Relaxed crystal structures

CuAuSn2 (P-3m1), relaxed in r2SCAN:
{"group": "P-3m1", "cell": {"a": 4.255, "c": 5.272}, "sites": [["Au", "1a", 0, 0, 0], ["Cu", "1b", 0, 0, 0.5], ["Sn", "2d", "1/3", "2/3", 0.2734]]}

CuAuSn2 (P-3m1), relaxed in PBEsol:
{"group": "P-3m1", "cell": {"a": 4.234, "c": 5.233}, "sites": [["Au", "1a", 0, 0, 0], ["Cu", "1b", 0, 0, 0.5], ["Sn", "2d", "1/3", "2/3", 0.2723]]}

MgAu2Sn3 (P-4m2), relaxed in r2SCAN:
{"group": "P-4m2", "cell": {"a": 4.623, "c": 6.637}, "sites": [["Mg", "1a", 0, 0, 0], ["Sn", "1b", 0.5, 0.5, 0], ["Sn", "1c", 0.5, 0.5, 0.5], ["Sn", "1d", 0, 0, 0.5], ["Au", "2g", 0, 0.5, 0.2381]]}

MnAuSn2 (P-3m1), relaxed in r2SCAN:
{"group": "P-3m1", "cell": {"a": 4.326, "c": 5.429}, "sites": [["Au", "1a", 0, 0, 0], ["Mn", "1b", 0, 0, 0.5], ["Sn", "2d", "1/3", "2/3", 0.2471]]}

Au4Sn5 (P63/mmc), relaxed in r2SCAN:
{"group": "P6_3/mmc", "cell": {"a": 4.511, "c": 24.317}, "sites": [["Au", "4f", "1/3", "2/3", 0.193], ["Au", "4f", "1/3", "2/3", 0.0775], ["Sn", "2d", "2/3", "1/3", 0.25], ["Sn", "4e", 0, 0, 0.1431], ["Sn", "4f", "2/3", "1/3", 0.0408]]}

MgAu4Sn5 (P3m1), relaxed in r2SCAN:
{"group": "P3m1", "cell": {"a": 4.536, "c": 13.177}, "sites": [["Au", "1a", 0, 0, 0], ["Sn", "1b", "1/3", "2/3", 0.1056], ["Au", "1a", 0, 0, 0.2193], ["Sn", "1c", "2/3", "1/3", 0.2913], ["Sn", "1a", 0, 0, 0.4389], ["Au", "1c", "2/3", "1/3", 0.5072], ["Sn", "1b", "1/3", "2/3", 0.6336], ["Au", "1c", "2/3", "1/3", 0.7198], ["Mg", "1a", 0, 0, 0.7888], ["Sn", "1c", "2/3", "1/3", 0.9269]]}

Au4AlSn5 (P3m1), relaxed in r2SCAN:
{"group": "P3m1", "cell": {"a": 4.529, "c": 13.094}, "sites": [["Au", "1a", 0, 0, 0], ["Sn", "1b", "1/3", "2/3", 0.1135], ["Au", "1a", 0, 0, 0.2221], ["Sn", "1c", "2/3", "1/3", 0.2973], ["Sn", "1a", 0, 0, 0.4433], ["Au", "1c", "2/3", "1/3", 0.5159], ["Sn", "1b", "1/3", "2/3", 0.6387], ["Au", "1c", "2/3", "1/3", 0.7331], ["Al", "1a", 0, 0, 0.7959], ["Sn", "1c", "2/3", "1/3", 0.9374]]}

Mg5Au5Sn7 (P3m1), relaxed in r2SCAN:
{"group": "P3m1", "cell": {"a": 4.552, "c": 22.611}, "sites": [["Sn", "1a", 0, 0, 0], ["Au", "1b", "1/3", "2/3", 0.0383], ["Mg", "1c", "2/3", "1/3", 0.0781], ["Sn", "1b", "1/3", "2/3", 0.1621], ["Au", "1c", "2/3", "1/3", 0.2026], ["Mg", "1a", 0, 0, 0.244], ["Sn", "1c", "2/3", "1/3", 0.3261], ["Au", "1a", 0, 0, 0.3674], ["Mg", "1b", "1/3", "2/3", 0.4091], ["Sn", "1a", 0, 0, 0.4907], ["Au", "1b", "1/3", "2/3", 0.5323], ["Mg", "1c", "2/3", "1/3", 0.5739], ["Sn", "1b", "1/3", "2/3", 0.655], ["Au", "1c", "2/3", "1/3", 0.6982], ["Mg", "1a", 0, 0, 0.7327], ["Sn", "1c", "2/3", "1/3", 0.8213], ["Sn", "1a", 0, 0, 0.8736]]}

Mg5Au5Sn7 (R3m), relaxed in r2SCAN:
{"group": "R3m", "cell": {"a": 4.532, "c": 68.334}, "sites": [["Sn", "3a", 0, 0, 0], ["Au", "3a", 0, 0, 0.6804], ["Mg", "3a", 0, 0, 0.3605], ["Sn", "3a", 0, 0, 0.7213], ["Au", "3a", 0, 0, 0.4017], ["Mg", "3a", 0, 0, 0.0823], ["Sn", "3a", 0, 0, 0.4428], ["Au", "3a", 0, 0, 0.1231], ["Mg", "3a", 0, 0, 0.8037], ["Sn", "3a", 0, 0, 0.164], ["Au", "3a", 0, 0, 0.8446], ["Mg", "3a", 0, 0, 0.5253], ["Sn", "3a", 0, 0, 0.8852], ["Au", "3a", 0, 0, 0.5666], ["Mg", "3a", 0, 0, 0.2446], ["Sn", "3a", 0, 0, 0.6076], ["Sn", "3a", 0, 0, 0.958]]}

Mg5Au6Sn9 (R3m), relaxed in r2SCAN:
{"group": "R3m", "cell": {"a": 4.566, "c": 80.109}, "sites": [["Sn", "3a", 0, 0, 0], ["Au", "3a", 0, 0, 0.6798], ["Sn", "3a", 0, 0, 0.3595], ["Sn", "3a", 0, 0, 0.7177], ["Au", "3a", 0, 0, 0.3959], ["Mg", "3a", 0, 0, 0.0743], ["Sn", "3a", 0, 0, 0.4306], ["Au", "3a", 0, 0, 0.1086], ["Mg", "3a", 0, 0, 0.7868], ["Sn", "3a", 0, 0, 0.1434], ["Au", "3a", 0, 0, 0.8214], ["Mg", "3a", 0, 0, 0.4997], ["Sn", "3a", 0, 0, 0.8563], ["Au", "3a", 0, 0, 0.5344], ["Mg", "3a", 0, 0, 0.2127], ["Sn", "3a", 0, 0, 0.569], ["Au", "3a", 0, 0, 0.2478], ["Mg", "3a", 0, 0, 0.9239], ["Sn", "3a", 0, 0, 0.2825], ["Sn", "3a", 0, 0, 0.9637]]}

MgAu4Sn5 (R3m), relaxed in r2SCAN:
{"group": "R3m", "cell": {"a": 4.506, "c": 40.126}, "sites": [["Au", "3a", 0, 0, 0], ["Sn", "3a", 0, 0, 0.3626], ["Sn", "3a", 0, 0, 0.077], ["Au", "3a", 0, 0, 0.4351], ["Sn", "3a", 0, 0, 0.8064], ["Au", "3a", 0, 0, 0.5044], ["Sn", "3a", 0, 0, 0.2086], ["Au", "3a", 0, 0, 0.5729], ["Mg", "3a", 0, 0, 0.9283], ["Sn", "3a", 0, 0, 0.6402]]}

PtAu3Sn6 (P3m1), relaxed in r2SCAN:
{"group": "P3m1", "cell": {"a": 4.557, "c": 13.128}, "sites": [["Pt", "1a", 0, 0, 0], ["Sn", "1b", "1/3", "2/3", 0.0941], ["Au", "1a", 0, 0, 0.2142], ["Sn", "1c", "2/3", "1/3", 0.2858], ["Sn", "1a", 0, 0, 0.4315], ["Au", "1c", "2/3", "1/3", 0.5037], ["Sn", "1b", "1/3", "2/3", 0.6141], ["Au", "1c", "2/3", "1/3", 0.7211], ["Sn", "1a", 0, 0, 0.7929], ["Sn", "1c", "2/3", "1/3", 0.9401]]}

MgAu4Sn5 (Cm), relaxed in r2SCAN:
{"group": "Cm", "cell": {"a": 7.981, "b": 4.499, "c": 13.117, "beta": 92.3}, "sites": [["Au", "2a", 0, 0, 0], ["Sn", "2a", 0.3362, 0, 0.1048], ["Au", "2a", 0.0059, 0, 0.22], ["Sn", "2a", 0.681, 0, 0.2913], ["Sn", "2a", 0.0278, 0, 0.4406], ["Au", "2a", 0.7053, 0, 0.5069], ["Sn", "2a", 0.3099, 0, 0.6411], ["Au", "2a", 0.6399, 0, 0.7184], ["Mg", "2a", -0.0201, 0, 0.7879], ["Sn", "2a", 0.6644, 0, 0.9271]]}

MgAu4Sn5 (Pmc21), relaxed in r2SCAN:
{"group": "Pmc2_1", "cell": {"a": 4.508, "b": 7.915, "c": 13.168}, "sites": [["Sn", "2a", 0, 0.6541, 0.072], ["Sn", "2b", 0.5, 0.171, 0.0676], ["Au", "2a", 0, 0.3242, 0.1421], ["Au", "2b", 0.5, 0.8377, 0.1395], ["Sn", "2a", 0, -0.005, 0.2522], ["Sn", "2b", 0.5, 0.5074, 0.2629], ["Au", "2a", 0, 0.3433, 0.358], ["Au", "2b", 0.5, 0.8286, 0.3569], ["Mg", "2a", 0, 0.6687, 0.4281], ["Sn", "2b", 0.5, 0.1658, 0.4255]]}

MgAu4Sn5 (C2/m), relaxed in r2SCAN:
{"group": "C2/m", "cell": {"a": 7.987, "b": 4.485, "c": 26.288, "beta": 91.9}, "sites": [["Sn", "4i", 0.1747, 0, 0.0375], ["Au", "4i", 0.8515, 0, 0.0712], ["Sn", "4i", 0.4553, 0, 0.1377], ["Au", "4i", 0.7838, 0, 0.177], ["Mg", "4i", 0.1229, 0, 0.2118], ["Sn", "4i", 0.807, 0, 0.2812], ["Au", "4i", 0.1402, 0, 0.3174], ["Sn", "4i", 0.4767, 0, 0.3692], ["Au", "4i", 0.1547, 0, 0.4275], ["Sn", "4i", 0.8302, 0, 0.4633]]}
